Relaxed structures from a DFT study of acetic acid adsorbed on GaN(0001), with OH on three in four of the top Ga atoms and H2O on the rest

They can include metastable forms and reference structures, such as a clean host or a free molecule. Learned potentials proposed many of the starting structures, and made any amorphous part.

A slab (Ga48H24N48O12), relaxed in r2SCAN+rVV10 with the first 57 atoms held:
132
Lattice="11.0056 0 0 -5.5028 9.5311 0 0 0 29" pbc="T T F"
H 1.828 0.011 5
H -0.904 1.588 5.001
H 1.827 3.166 5.001
H 7.331 3.188 5
H 4.599 4.765 5.001
H 7.33 6.343 5
H 1.828 6.365 5.001
H -0.904 7.942 5.001
H 1.827 9.52 5.001
N 7.339 0.003 6.021
N 4.586 1.588 5.954
N 10.085 1.588 6.021
N 1.836 3.18 6.021
N 7.339 3.174 6.02
N -0.917 4.766 5.954
N 4.582 4.765 6.021
N -3.667 6.357 6.02
N 1.836 6.351 6.021
N -0.921 7.942 6.021
N 4.586 7.942 5.954
N -3.667 9.528 6.02
Ga 3.708 0.068 6.604
Ga 0.917 1.588 6.64
Ga 6.341 1.589 6.604
Ga 3.708 3.109 6.604
Ga -1.795 3.245 6.604
Ga 0.839 4.766 6.604
Ga 6.42 4.765 6.64
Ga -1.795 6.286 6.604
Ga 3.708 6.422 6.604
Ga 0.917 7.942 6.64
Ga 6.342 7.943 6.604
Ga 3.708 9.463 6.603
N 3.668 0 8.56
N 9.171 0 8.56
N 0.917 1.589 8.56
N 6.42 1.589 8.56
N -1.834 3.177 8.56
N 3.668 3.177 8.56
N 0.917 4.766 8.56
N 6.42 4.766 8.56
N -1.834 6.354 8.56
N 3.668 6.354 8.56
N -4.586 7.943 8.56
N 0.917 7.943 8.56
Ga 1.834 0 9.198
Ga 7.337 0 9.198
Ga -0.917 1.589 9.198
Ga 4.586 1.589 9.198
Ga 1.834 3.177 9.198
Ga 7.337 3.177 9.198
Ga -0.917 4.766 9.198
Ga 4.586 4.766 9.198
Ga -3.668 6.354 9.198
Ga 1.834 6.354 9.198
Ga -0.917 7.943 9.198
Ga 4.586 7.943 9.198
N -0.913 1.602 11.133
N 1.836 3.172 11.144
N 7.335 3.163 11.143
N -0.916 4.775 11.141
N 4.587 4.77 11.142
N 7.34 6.341 11.134
N 1.828 6.356 11.142
N -0.913 7.942 11.145
N 4.585 7.955 11.136
N -3.667 9.526 11.132
N 1.825 9.527 11.149
N 4.588 1.591 11.153
Ga 9.168 0.022 11.772
Ga 0.917 1.577 11.78
Ga 6.418 1.581 11.822
Ga -1.833 3.191 11.792
Ga 3.672 3.178 11.785
Ga 0.914 4.763 11.789
Ga 6.428 4.753 11.783
Ga -1.836 6.358 11.802
Ga 3.664 6.368 11.765
Ga -4.579 7.931 11.768
Ga 0.914 7.938 11.817
Ga -1.836 9.528 11.791
N 9.179 0.041 13.706
N 0.928 1.568 13.713
N -1.833 3.204 13.725
N 6.422 4.736 13.716
N 0.921 4.752 13.737
N -1.849 6.361 13.746
N 3.676 6.387 13.709
N 6.424 7.918 13.702
N -1.846 9.53 13.725
N 6.412 1.567 13.793
N 3.672 3.198 13.753
N 0.917 7.921 13.768
Ga 1.826 3.161 14.304
Ga 4.599 4.793 14.284
Ga 4.597 7.981 14.265
Ga -0.904 1.627 14.365
Ga 4.563 1.578 14.39
Ga 7.354 3.162 14.402
Ga -0.921 4.781 14.402
Ga 1.848 6.335 14.39
Ga 7.324 6.337 14.381
Ga -0.935 7.947 14.399
Ga -3.672 9.508 14.373
Ga 1.857 9.506 14.403
O 4.234 1.658 16.21
O -0.657 1.84 16.173
O 1.919 2.852 16.225
O 7.594 3.248 16.22
O -0.757 5.109 16.201
O 4.623 5.072 16.2
O 2.197 6.109 16.186
O 6.981 6.247 16.201
O -1.014 8.172 16.216
O 4.657 8.233 16.187
O -3.968 9.386 16.194
O 2.247 9.366 16.201
H 2.768 2.305 16.395
H 3.76 5.537 16.43
H 5.448 5.632 16.391
H 3.825 8.746 16.42
H 5.508 8.753 16.387
H 1.114 2.338 16.488
H 4.283 0.764 16.585
H 9.503 2.071 16.585
H 7.479 5.496 16.56
H 1.444 5.679 16.617
H -0.981 7.307 16.649
H -3.342 8.752 16.573
H 6.882 2.818 16.708
H -1.02 4.347 16.728
H 1.572 8.87 16.679

A slab (C2Ga48H28N48O14), relaxed in r2SCAN+rVV10 with the first 57 atoms held:
140
Lattice="11.0056 0 0 -5.5028 9.5311 0 0 0 33" pbc="T T F"
H 1.828 0.011 5
H -0.904 1.588 5.001
H 1.827 3.166 5.001
H 7.331 3.188 5
H 4.599 4.765 5.001
H 7.33 6.343 5
H 1.828 6.365 5.001
H -0.904 7.942 5.001
H 1.827 9.52 5.001
N 7.339 0.003 6.021
N 4.586 1.588 5.954
N 10.085 1.588 6.021
N 1.836 3.18 6.021
N 7.339 3.174 6.02
N -0.917 4.766 5.954
N 4.582 4.765 6.021
N -3.667 6.357 6.02
N 1.836 6.351 6.021
N -0.921 7.942 6.021
N 4.586 7.942 5.954
N -3.667 9.528 6.02
Ga 3.708 0.068 6.604
Ga 0.917 1.588 6.64
Ga 6.341 1.589 6.604
Ga 3.708 3.109 6.604
Ga -1.795 3.245 6.604
Ga 0.839 4.766 6.604
Ga 6.42 4.765 6.64
Ga -1.795 6.286 6.604
Ga 3.708 6.422 6.604
Ga 0.917 7.942 6.64
Ga 6.342 7.943 6.604
Ga 3.708 9.463 6.603
N 3.668 0 8.56
N 9.171 0 8.56
N 0.917 1.589 8.56
N 6.42 1.589 8.56
N -1.834 3.177 8.56
N 3.668 3.177 8.56
N 0.917 4.766 8.56
N 6.42 4.766 8.56
N -1.834 6.354 8.56
N 3.668 6.354 8.56
N -4.586 7.943 8.56
N 0.917 7.943 8.56
Ga 1.834 0 9.198
Ga 7.337 0 9.198
Ga -0.917 1.589 9.198
Ga 4.586 1.589 9.198
Ga 1.834 3.177 9.198
Ga 7.337 3.177 9.198
Ga -0.917 4.766 9.198
Ga 4.586 4.766 9.198
Ga -3.668 6.354 9.198
Ga 1.834 6.354 9.198
Ga -0.917 7.943 9.198
Ga 4.586 7.943 9.198
N -0.911 1.601 11.133
N 1.838 3.173 11.149
N 7.339 3.167 11.139
N -0.915 4.774 11.139
N 4.583 4.763 11.148
N 7.336 6.341 11.131
N 1.827 6.357 11.14
N -0.913 7.944 11.143
N 4.585 7.953 11.133
N -3.669 9.528 11.132
N 1.825 9.527 11.146
N 4.589 1.592 11.159
Ga 9.168 0.019 11.768
Ga 0.918 1.578 11.788
Ga 6.425 1.585 11.817
Ga -1.831 3.191 11.791
Ga 3.668 3.173 11.803
Ga 0.913 4.766 11.791
Ga 6.428 4.752 11.781
Ga -1.838 6.357 11.793
Ga 3.663 6.368 11.761
Ga -4.58 7.933 11.767
Ga 0.914 7.939 11.816
Ga -1.838 9.528 11.79
N 9.178 0.034 13.7
N 0.927 1.571 13.724
N -1.828 3.203 13.724
N 6.422 4.736 13.714
N 0.92 4.757 13.733
N -1.856 6.358 13.73
N 3.672 6.386 13.702
N 6.423 7.921 13.698
N -1.85 9.527 13.725
N 6.43 1.576 13.78
N 3.671 3.184 13.797
N 0.915 7.924 13.769
Ga 1.818 3.163 14.338
Ga 4.599 4.798 14.279
Ga 4.596 7.978 14.264
Ga -0.911 1.617 14.357
Ga 4.584 1.558 14.385
Ga 7.36 3.169 14.405
Ga -0.92 4.785 14.398
Ga 1.846 6.335 14.389
Ga 7.323 6.342 14.371
Ga -0.94 7.937 14.385
Ga -3.674 9.512 14.384
Ga 1.857 9.509 14.403
O 4.508 1.39 16.217
O -0.723 1.786 16.182
O 1.579 2.982 16.217
O 7.664 3.328 16.216
O -0.799 5.131 16.196
O 4.644 5.123 16.182
O 2.223 6.104 16.181
O 6.98 6.234 16.198
O -1.046 8.118 16.208
O 4.676 8.223 16.182
O -3.99 9.35 16.195
O 2.262 9.37 16.194
H 5.486 5.684 16.35
H 0.731 2.484 16.445
H 3.773 5.588 16.406
H 3.857 8.747 16.424
H 5.547 8.734 16.369
H 4.439 0.45 16.472
H 7.451 5.446 16.517
H 9.447 2.107 16.556
H 1.502 5.653 16.641
H -1.017 7.238 16.615
H -3.344 8.743 16.584
H -1.266 4.467 16.715
H 1.572 8.92 16.695
H 6.956 3.022 16.797
H 2.244 3.055 16.969
H 4.841 2.213 17.326
O 5.191 2.819 18.109
O 3.069 3.543 18.221
C 4.241 3.579 18.59
H 5.297 5.32 19.153
C 4.707 4.538 19.64
H 3.859 4.991 20.143
H 5.362 4.037 20.352

A slab (C2Ga48H28N48O14), relaxed in r2SCAN+rVV10 with the first 57 atoms held:
140
Lattice="11.0056 0 0 -5.5028 9.5311 0 0 0 33" pbc="T T F"
H 1.828 0.011 5
H -0.904 1.588 5.001
H 1.827 3.166 5.001
H 7.331 3.188 5
H 4.599 4.765 5.001
H 7.33 6.343 5
H 1.828 6.365 5.001
H -0.904 7.942 5.001
H 1.827 9.52 5.001
N 7.339 0.003 6.021
N 4.586 1.588 5.954
N 10.085 1.588 6.021
N 1.836 3.18 6.021
N 7.339 3.174 6.02
N -0.917 4.766 5.954
N 4.582 4.765 6.021
N -3.667 6.357 6.02
N 1.836 6.351 6.021
N -0.921 7.942 6.021
N 4.586 7.942 5.954
N -3.667 9.528 6.02
Ga 3.708 0.068 6.604
Ga 0.917 1.588 6.64
Ga 6.341 1.589 6.604
Ga 3.708 3.109 6.604
Ga -1.795 3.245 6.604
Ga 0.839 4.766 6.604
Ga 6.42 4.765 6.64
Ga -1.795 6.286 6.604
Ga 3.708 6.422 6.604
Ga 0.917 7.942 6.64
Ga 6.342 7.943 6.604
Ga 3.708 9.463 6.603
N 3.668 0 8.56
N 9.171 0 8.56
N 0.917 1.589 8.56
N 6.42 1.589 8.56
N -1.834 3.177 8.56
N 3.668 3.177 8.56
N 0.917 4.766 8.56
N 6.42 4.766 8.56
N -1.834 6.354 8.56
N 3.668 6.354 8.56
N -4.586 7.943 8.56
N 0.917 7.943 8.56
Ga 1.834 0 9.198
Ga 7.337 0 9.198
Ga -0.917 1.589 9.198
Ga 4.586 1.589 9.198
Ga 1.834 3.177 9.198
Ga 7.337 3.177 9.198
Ga -0.917 4.766 9.198
Ga 4.586 4.766 9.198
Ga -3.668 6.354 9.198
Ga 1.834 6.354 9.198
Ga -0.917 7.943 9.198
Ga 4.586 7.943 9.198
N 7.326 0.004 11.149
N -0.909 1.599 11.134
N 1.834 3.169 11.141
N -0.922 4.772 11.145
N 4.585 4.768 11.14
N 1.832 6.348 11.132
N 7.336 6.35 11.136
N -0.917 7.938 11.139
N 4.58 7.956 11.133
N -3.657 9.527 11.134
N 4.593 1.59 11.156
N 7.338 3.168 11.152
Ga 9.167 0.022 11.772
Ga 0.923 1.572 11.787
Ga 6.417 1.589 11.832
Ga -1.826 3.183 11.8
Ga 3.668 3.175 11.785
Ga 0.911 4.761 11.782
Ga 6.423 4.762 11.777
Ga -1.838 6.358 11.81
Ga 3.664 6.367 11.764
Ga -4.586 7.944 11.765
Ga 0.913 7.931 11.787
Ga -1.824 9.525 11.803
N 9.172 0.039 13.709
N 0.939 1.556 13.72
N -1.822 3.183 13.744
N 3.666 3.189 13.746
N 0.913 4.75 13.723
N 6.41 4.758 13.711
N 3.674 6.385 13.709
N 0.921 7.908 13.711
N 6.405 7.945 13.697
N -1.81 9.523 13.741
N 6.422 1.586 13.826
N -1.86 6.357 13.761
Ga 1.82 3.163 14.304
Ga 4.585 4.785 14.284
Ga 4.587 7.98 14.278
Ga -0.894 1.604 14.387
Ga 4.57 1.583 14.425
Ga 7.354 3.201 14.388
Ga -0.92 4.773 14.41
Ga 1.839 6.334 14.371
Ga 7.303 6.361 14.364
Ga -0.907 7.932 14.419
Ga -3.643 9.494 14.386
Ga 1.842 9.486 14.357
O -0.52 1.621 16.184
O 4.125 1.65 16.212
O 1.836 2.86 16.222
O 7.486 3.476 16.208
O -0.655 4.983 16.211
O 4.524 5.023 16.204
O 2.171 6.031 16.167
O 6.904 6.225 16.172
O -0.653 7.949 16.23
O 4.424 8.2 16.215
O -3.693 9.097 16.175
O 2.083 9.129 16.156
H 1.01 2.325 16.437
H 2.691 2.357 16.437
H 7.329 4.412 16.434
H 3.618 5.469 16.389
H 5.298 5.61 16.436
H 3.446 8.563 16.351
H 1.323 8.603 16.468
H 5.043 8.892 16.527
H 1.422 5.566 16.57
H -0.745 7.037 16.551
H -3.912 7.093 16.571
H -2.866 9.362 16.599
H -1.211 4.393 16.733
H 9.764 1.705 16.837
H 4.839 1.613 16.867
H 6.95 2.56 17.263
O 6.53 1.868 17.894
O 8.682 1.385 18.301
C 7.496 1.144 18.449
H 0.666 9.037 18.777
C 6.97 0.03 19.3
H 2.27 8.878 19.561
H 6.541 0.45 20.212

A slab (C2Ga48H28N48O14), relaxed in r2SCAN+rVV10 with the first 57 atoms held:
140
Lattice="11.0056 0 0 -5.5028 9.5311 0 0 0 33" pbc="T T F"
H 1.828 0.011 5
H -0.904 1.588 5.001
H 1.827 3.166 5.001
H 7.331 3.188 5
H 4.599 4.765 5.001
H 7.33 6.343 5
H 1.828 6.365 5.001
H -0.904 7.942 5.001
H 1.827 9.52 5.001
N 7.339 0.003 6.021
N 4.586 1.588 5.954
N 10.085 1.588 6.021
N 1.836 3.18 6.021
N 7.339 3.174 6.02
N -0.917 4.766 5.954
N 4.582 4.765 6.021
N -3.667 6.357 6.02
N 1.836 6.351 6.021
N -0.921 7.942 6.021
N 4.586 7.942 5.954
N -3.667 9.528 6.02
Ga 3.708 0.068 6.604
Ga 0.917 1.588 6.64
Ga 6.341 1.589 6.604
Ga 3.708 3.109 6.604
Ga -1.795 3.245 6.604
Ga 0.839 4.766 6.604
Ga 6.42 4.765 6.64
Ga -1.795 6.286 6.604
Ga 3.708 6.422 6.604
Ga 0.917 7.942 6.64
Ga 6.342 7.943 6.604
Ga 3.708 9.463 6.603
N 3.668 0 8.56
N 9.171 0 8.56
N 0.917 1.589 8.56
N 6.42 1.589 8.56
N -1.834 3.177 8.56
N 3.668 3.177 8.56
N 0.917 4.766 8.56
N 6.42 4.766 8.56
N -1.834 6.354 8.56
N 3.668 6.354 8.56
N -4.586 7.943 8.56
N 0.917 7.943 8.56
Ga 1.834 0 9.198
Ga 7.337 0 9.198
Ga -0.917 1.589 9.198
Ga 4.586 1.589 9.198
Ga 1.834 3.177 9.198
Ga 7.337 3.177 9.198
Ga -0.917 4.766 9.198
Ga 4.586 4.766 9.198
Ga -3.668 6.354 9.198
Ga 1.834 6.354 9.198
Ga -0.917 7.943 9.198
Ga 4.586 7.943 9.198
N -0.911 1.602 11.134
N 1.838 3.172 11.149
N 7.339 3.167 11.139
N -0.915 4.774 11.139
N 4.583 4.763 11.148
N 7.336 6.342 11.131
N 1.827 6.357 11.14
N -0.913 7.944 11.144
N 4.586 7.953 11.133
N -3.669 9.529 11.132
N 1.825 9.527 11.146
N 4.59 1.592 11.159
Ga 9.168 0.019 11.768
Ga 0.918 1.579 11.789
Ga 6.426 1.585 11.817
Ga -1.83 3.191 11.791
Ga 3.668 3.173 11.803
Ga 0.914 4.765 11.791
Ga 6.428 4.753 11.779
Ga -1.838 6.357 11.793
Ga 3.663 6.368 11.761
Ga -4.58 7.934 11.767
Ga 0.914 7.939 11.816
Ga -1.838 9.528 11.79
N 9.179 0.034 13.7
N 0.927 1.571 13.725
N -1.828 3.203 13.726
N 6.422 4.737 13.712
N 0.921 4.757 13.733
N -1.855 6.358 13.73
N 3.672 6.386 13.702
N 6.423 7.922 13.698
N -1.849 9.527 13.725
N 6.431 1.577 13.78
N 3.672 3.183 13.797
N 0.915 7.925 13.769
Ga 1.819 3.163 14.339
Ga 4.6 4.798 14.279
Ga 4.596 7.978 14.264
Ga -0.911 1.617 14.358
Ga 4.585 1.557 14.385
Ga 7.36 3.171 14.405
Ga -0.918 4.784 14.399
Ga 1.846 6.336 14.391
Ga 7.323 6.342 14.37
Ga -0.939 7.937 14.385
Ga -3.674 9.512 14.384
Ga 1.858 9.51 14.403
O 4.511 1.386 16.217
O -0.723 1.785 16.183
O 1.587 2.975 16.219
O 7.663 3.335 16.215
O -0.788 5.131 16.196
O 4.653 5.126 16.18
O 2.226 6.105 16.181
O 6.986 6.229 16.197
O -1.041 8.119 16.208
O 4.676 8.223 16.182
O -3.988 9.35 16.196
O 2.263 9.371 16.194
H 5.5 5.685 16.344
H 0.742 2.476 16.449
H 3.785 5.591 16.407
H 3.856 8.746 16.424
H 5.546 8.732 16.372
H 4.444 0.446 16.471
H 7.456 5.437 16.509
H 9.447 2.102 16.559
H 1.506 5.653 16.642
H -1.012 7.239 16.615
H -3.336 8.751 16.586
H -1.249 4.467 16.719
H 1.572 8.922 16.695
H 6.952 3.039 16.799
H 2.256 3.043 16.967
H 4.863 2.205 17.324
O 5.221 2.821 18.095
O 3.097 3.537 18.217
C 4.273 3.59 18.569
H 5.282 5.376 19.049
C 4.751 4.582 19.581
H 3.912 5.017 20.115
H 5.458 4.121 20.268

A slab (C2Ga48H28N48O14), relaxed in r2SCAN+rVV10 with the first 57 atoms held:
140
Lattice="11.0056 0 0 -5.5028 9.5311 0 0 0 33" pbc="T T F"
H 1.828 0.011 5
H -0.904 1.588 5.001
H 1.827 3.166 5.001
H 7.331 3.188 5
H 4.599 4.765 5.001
H 7.33 6.343 5
H 1.828 6.365 5.001
H -0.904 7.942 5.001
H 1.827 9.52 5.001
N 7.339 0.003 6.021
N 4.586 1.588 5.954
N 10.085 1.588 6.021
N 1.836 3.18 6.021
N 7.339 3.174 6.02
N -0.917 4.766 5.954
N 4.582 4.765 6.021
N -3.667 6.357 6.02
N 1.836 6.351 6.021
N -0.921 7.942 6.021
N 4.586 7.942 5.954
N -3.667 9.528 6.02
Ga 3.708 0.068 6.604
Ga 0.917 1.588 6.64
Ga 6.341 1.589 6.604
Ga 3.708 3.109 6.604
Ga -1.795 3.245 6.604
Ga 0.839 4.766 6.604
Ga 6.42 4.765 6.64
Ga -1.795 6.286 6.604
Ga 3.708 6.422 6.604
Ga 0.917 7.942 6.64
Ga 6.342 7.943 6.604
Ga 3.708 9.463 6.603
N 3.668 0 8.56
N 9.171 0 8.56
N 0.917 1.589 8.56
N 6.42 1.589 8.56
N -1.834 3.177 8.56
N 3.668 3.177 8.56
N 0.917 4.766 8.56
N 6.42 4.766 8.56
N -1.834 6.354 8.56
N 3.668 6.354 8.56
N -4.586 7.943 8.56
N 0.917 7.943 8.56
Ga 1.834 0 9.198
Ga 7.337 0 9.198
Ga -0.917 1.589 9.198
Ga 4.586 1.589 9.198
Ga 1.834 3.177 9.198
Ga 7.337 3.177 9.198
Ga -0.917 4.766 9.198
Ga 4.586 4.766 9.198
Ga -3.668 6.354 9.198
Ga 1.834 6.354 9.198
Ga -0.917 7.943 9.198
Ga 4.586 7.943 9.198
N -0.912 1.603 11.13
N 1.832 3.174 11.139
N 7.334 3.159 11.148
N -0.918 4.775 11.141
N 4.588 4.772 11.139
N 7.337 6.337 11.133
N 1.828 6.358 11.142
N -0.915 7.943 11.144
N 4.588 7.954 11.134
N -3.663 9.526 11.132
N 4.593 1.591 11.157
N 1.824 9.529 11.152
Ga 9.171 0.021 11.766
Ga 0.918 1.576 11.778
Ga 6.42 1.58 11.838
Ga -1.833 3.189 11.792
Ga 3.668 3.182 11.776
Ga 6.427 4.748 11.788
Ga 0.912 4.766 11.786
Ga -1.839 6.358 11.8
Ga 3.666 6.369 11.764
Ga -4.575 7.93 11.767
Ga 0.911 7.94 11.813
Ga -1.833 9.53 11.797
N 3.667 0.004 13.738
N 9.189 0.039 13.695
N 0.931 1.566 13.71
N -1.83 3.201 13.725
N 3.66 3.205 13.727
N 6.418 4.724 13.725
N 0.916 4.76 13.735
N -1.855 6.362 13.74
N 3.675 6.389 13.71
N -4.571 7.918 13.698
N 6.42 1.559 13.83
N 0.908 7.925 13.764
Ga 1.82 3.166 14.302
Ga 4.59 4.786 14.285
Ga 4.607 7.981 14.264
Ga -0.898 1.621 14.363
Ga 4.558 1.597 14.402
Ga 7.362 3.161 14.424
Ga -0.923 4.782 14.394
Ga 1.844 6.339 14.377
Ga 7.32 6.333 14.384
Ga -0.938 7.949 14.398
Ga -3.664 9.511 14.373
Ga 1.874 9.488 14.409
O -0.68 1.793 16.178
O 4.071 1.767 16.156
O 1.864 2.924 16.214
O 7.674 3.275 16.236
O -0.764 5.094 16.2
O 4.605 5.098 16.198
O 2.143 6.216 16.198
O 6.969 6.185 16.201
O -1.064 7.974 16.243
O 4.755 8.222 16.175
O 2.298 9.198 16.185
O -3.954 9.366 16.193
H 2.745 2.384 16.386
H 3.766 5.586 16.435
H 5.449 5.646 16.376
H 5.649 8.712 16.356
H 3.953 8.773 16.407
H 9.508 2.166 16.542
H 1.057 2.411 16.471
H 7.399 5.371 16.515
H -1.068 7.036 16.519
H 1.908 8.365 16.495
H 1.417 5.735 16.622
H -3.235 8.858 16.596
H -1.271 4.458 16.717
H 7.071 2.774 16.808
H 4.737 1.601 16.859
H -0.275 8.704 17.489
O 6.014 1.458 17.901
O 0.325 8.782 18.299
C 6.366 0.436 18.482
H 8.405 0.257 18.916
C 7.482 0.433 19.475
H 7.555 1.402 19.96
H 1.864 9.164 20.201

A slab (C2Ga48H28N48O14), relaxed in r2SCAN+rVV10 with the first 57 atoms held:
140
Lattice="11.0056 0 0 -5.5028 9.5311 0 0 0 33" pbc="T T F"
H 1.828 0.011 5
H -0.904 1.588 5.001
H 1.827 3.166 5.001
H 7.331 3.188 5
H 4.599 4.765 5.001
H 7.33 6.343 5
H 1.828 6.365 5.001
H -0.904 7.942 5.001
H 1.827 9.52 5.001
N 7.339 0.003 6.021
N 4.586 1.588 5.954
N 10.085 1.588 6.021
N 1.836 3.18 6.021
N 7.339 3.174 6.02
N -0.917 4.766 5.954
N 4.582 4.765 6.021
N -3.667 6.357 6.02
N 1.836 6.351 6.021
N -0.921 7.942 6.021
N 4.586 7.942 5.954
N -3.667 9.528 6.02
Ga 3.708 0.068 6.604
Ga 0.917 1.588 6.64
Ga 6.341 1.589 6.604
Ga 3.708 3.109 6.604
Ga -1.795 3.245 6.604
Ga 0.839 4.766 6.604
Ga 6.42 4.765 6.64
Ga -1.795 6.286 6.604
Ga 3.708 6.422 6.604
Ga 0.917 7.942 6.64
Ga 6.342 7.943 6.604
Ga 3.708 9.463 6.603
N 3.668 0 8.56
N 9.171 0 8.56
N 0.917 1.589 8.56
N 6.42 1.589 8.56
N -1.834 3.177 8.56
N 3.668 3.177 8.56
N 0.917 4.766 8.56
N 6.42 4.766 8.56
N -1.834 6.354 8.56
N 3.668 6.354 8.56
N -4.586 7.943 8.56
N 0.917 7.943 8.56
Ga 1.834 0 9.198
Ga 7.337 0 9.198
Ga -0.917 1.589 9.198
Ga 4.586 1.589 9.198
Ga 1.834 3.177 9.198
Ga 7.337 3.177 9.198
Ga -0.917 4.766 9.198
Ga 4.586 4.766 9.198
Ga -3.668 6.354 9.198
Ga 1.834 6.354 9.198
Ga -0.917 7.943 9.198
Ga 4.586 7.943 9.198
N 4.583 1.595 11.139
N 10.087 1.587 11.145
N 1.836 3.177 11.144
N 7.336 3.17 11.133
N -0.914 4.761 11.142
N 4.584 4.778 11.139
N -3.665 6.347 11.129
N -0.91 7.946 11.134
N -3.664 9.528 11.129
N 1.831 6.352 11.152
N 4.577 7.955 11.154
N 1.833 9.524 11.153
Ga 3.673 0.002 11.785
Ga 9.163 0.014 11.818
Ga 0.92 1.579 11.775
Ga 6.413 1.585 11.793
Ga 3.676 3.186 11.787
Ga 9.166 3.177 11.794
Ga 0.913 4.762 11.8
Ga 6.421 4.755 11.77
Ga -1.824 6.357 11.771
Ga 3.664 6.364 11.8
Ga -4.582 7.939 11.759
Ga 0.912 7.937 11.814
N 3.676 0.008 13.715
N 0.937 1.571 13.703
N 6.405 1.583 13.727
N 3.685 3.21 13.739
N 9.16 3.174 13.734
N 6.428 4.755 13.695
N -1.824 6.358 13.703
N -4.569 7.928 13.696
N 9.17 0.027 13.802
N 0.908 4.746 13.765
N 3.667 6.383 13.761
N 0.907 7.926 13.758
Ga 1.851 3.159 14.303
Ga -3.651 6.342 14.263
Ga 4.618 7.96 14.33
Ga 7.312 0.001 14.405
Ga -0.88 1.625 14.399
Ga 4.582 1.594 14.381
Ga 7.329 3.163 14.374
Ga -0.946 4.768 14.377
Ga 4.612 4.794 14.369
Ga 1.827 6.345 14.4
Ga -0.933 7.956 14.403
Ga -3.646 9.524 14.357
O 4.239 1.716 16.19
O -0.484 1.99 16.16
O 1.939 2.884 16.214
O 7.295 3.175 16.216
O 4.962 4.919 16.181
O -1.125 5.001 16.205
O 7.298 6.115 16.201
O 1.971 6.211 16.236
O -1.356 8.027 16.185
O 4.999 8.108 16.185
O -3.83 9.342 16.191
O 1.31 9.503 16.162
H 5.898 8.634 16.346
H 2.78 2.331 16.393
H 1.1 2.37 16.437
H -2.94 5.537 16.442
H 6.428 5.635 16.396
H 6.382 3.309 16.517
H -3.061 8.811 16.484
H 4.466 0.881 16.622
H -1.05 4.13 16.623
H 1.217 5.73 16.604
H -1.168 7.187 16.622
H 4.195 5.223 16.682
H 9.901 1.559 16.78
H 4.217 8.351 16.787
H 7.886 1.878 17.06
H 2.374 7.596 17.119
O 8.362 1.09 17.443
C 1.984 9.524 17.35
O 2.846 8.393 17.479
H 5.896 0.924 18.445
H 0.309 8.683 18.404
C 6.484 0.006 18.492
H 1.509 9.501 19.443

A slab (Ga48H24N48O12), relaxed in r2SCAN+rVV10 with the first 57 atoms held:
132
Lattice="11.0056 0 0 -5.5028 9.5311 0 0 0 29" pbc="T T F"
H 1.828 0.011 5
H -0.904 1.588 5.001
H 1.827 3.166 5.001
H 7.331 3.188 5
H 4.599 4.765 5.001
H 7.33 6.343 5
H 1.828 6.365 5.001
H -0.904 7.942 5.001
H 1.827 9.52 5.001
N 7.339 0.003 6.021
N 4.586 1.588 5.954
N 10.085 1.588 6.021
N 1.836 3.18 6.021
N 7.339 3.174 6.02
N -0.917 4.766 5.954
N 4.582 4.765 6.021
N -3.667 6.357 6.02
N 1.836 6.351 6.021
N -0.921 7.942 6.021
N 4.586 7.942 5.954
N -3.667 9.528 6.02
Ga 3.708 0.068 6.604
Ga 0.917 1.588 6.64
Ga 6.341 1.589 6.604
Ga 3.708 3.109 6.604
Ga -1.795 3.245 6.604
Ga 0.839 4.766 6.604
Ga 6.42 4.765 6.64
Ga -1.795 6.286 6.604
Ga 3.708 6.422 6.604
Ga 0.917 7.942 6.64
Ga 6.342 7.943 6.604
Ga 3.708 9.463 6.603
N 3.668 0 8.56
N 9.171 0 8.56
N 0.917 1.589 8.56
N 6.42 1.589 8.56
N -1.834 3.177 8.56
N 3.668 3.177 8.56
N 0.917 4.766 8.56
N 6.42 4.766 8.56
N -1.834 6.354 8.56
N 3.668 6.354 8.56
N -4.586 7.943 8.56
N 0.917 7.943 8.56
Ga 1.834 0 9.198
Ga 7.337 0 9.198
Ga -0.917 1.589 9.198
Ga 4.586 1.589 9.198
Ga 1.834 3.177 9.198
Ga 7.337 3.177 9.198
Ga -0.917 4.766 9.198
Ga 4.586 4.766 9.198
Ga -3.668 6.354 9.198
Ga 1.834 6.354 9.198
Ga -0.917 7.943 9.198
Ga 4.586 7.943 9.198
N -0.911 1.599 11.135
N 1.832 3.171 11.141
N 7.337 3.167 11.147
N -0.921 4.773 11.144
N 4.588 4.77 11.14
N 7.336 6.346 11.136
N 1.83 6.352 11.137
N -0.916 7.94 11.144
N 4.583 7.955 11.134
N -3.658 9.527 11.134
N 1.823 9.53 11.146
N 4.591 1.59 11.153
Ga 9.166 0.019 11.77
Ga 0.921 1.572 11.783
Ga 6.42 1.585 11.824
Ga -1.831 3.186 11.8
Ga 3.668 3.178 11.775
Ga 0.91 4.763 11.783
Ga 6.427 4.757 11.785
Ga -1.84 6.358 11.807
Ga 3.665 6.367 11.764
Ga -4.583 7.94 11.767
Ga 0.914 7.935 11.804
Ga -1.826 9.528 11.803
N 3.686 0.002 13.745
N 9.172 0.035 13.704
N 0.935 1.557 13.719
N -1.829 3.188 13.741
N 3.665 3.196 13.731
N 6.416 4.747 13.722
N 0.915 4.752 13.728
N 3.676 6.385 13.709
N 0.921 7.915 13.742
N 6.413 7.939 13.7
N 6.423 1.576 13.798
N -1.861 6.357 13.753
Ga 1.823 3.162 14.295
Ga 4.588 4.784 14.278
Ga 4.593 7.979 14.271
Ga -0.898 1.609 14.366
Ga 4.579 1.59 14.399
Ga 7.349 3.178 14.419
Ga -0.922 4.774 14.401
Ga 1.843 6.335 14.378
Ga 7.308 6.348 14.373
Ga -0.919 7.936 14.419
Ga -3.647 9.498 14.385
Ga 1.846 9.499 14.378
O -0.612 1.654 16.185
O 4.211 1.705 16.209
O 1.897 2.857 16.216
O 7.417 3.223 16.243
O -0.654 4.993 16.204
O 4.541 5.02 16.203
O 2.185 6.061 16.174
O 6.91 6.205 16.181
O -0.836 7.988 16.238
O 4.463 8.207 16.208
O -3.746 9.208 16.195
O 2.174 9.267 16.188
H 2.77 2.359 16.405
H 3.649 5.483 16.394
H 5.334 5.596 16.421
H 3.514 8.638 16.354
H 1.1 2.326 16.473
H 5.139 8.847 16.513
H 7.262 4.124 16.559
H 1.437 5.61 16.595
H -3.929 7.067 16.594
H -0.823 7.071 16.556
H 1.435 8.814 16.621
H -2.859 9.225 16.585
H 9.601 1.942 16.657
H 4.941 2.064 16.729
H -1.304 4.519 16.733
